Relaxed surfaces of CaHg3 (P63/mmc)

Miller indices refer to the conventional cell with roughly a = 6.7 Å, c = 5.1 Å. A slab's termination, or an adsorbate's site, needn't be the most stable one. Unless it was free, the lattice is the bulk crystal's, which may come from another functional.

A (0001) slab (4 Ca and 12 Hg atoms), relaxed in RPBE with the first 8 atoms held:
16
Lattice="6.9116 0 0 -3.4558 5.9856 0 0 0 22.9455" pbc="T T F"
Hg 0 1.916 5.881
Hg -1.797 5.028 5.881
Hg 1.797 5.028 5.881
Ca 3.456 1.995 6.411
Ca 0 3.99 8.665
Hg 1.664 0.961 8.889
Hg 5.247 0.961 8.889
Hg 3.456 4.064 8.889
Hg 0 1.945 11.507
Hg -1.765 5.011 11.504
Hg 1.765 5.011 11.504
Ca 3.456 2.003 11.768
Ca 0 3.986 14.007
Hg 1.67 0.965 14.501
Hg 5.242 0.965 14.501
Hg 3.456 4.069 14.512
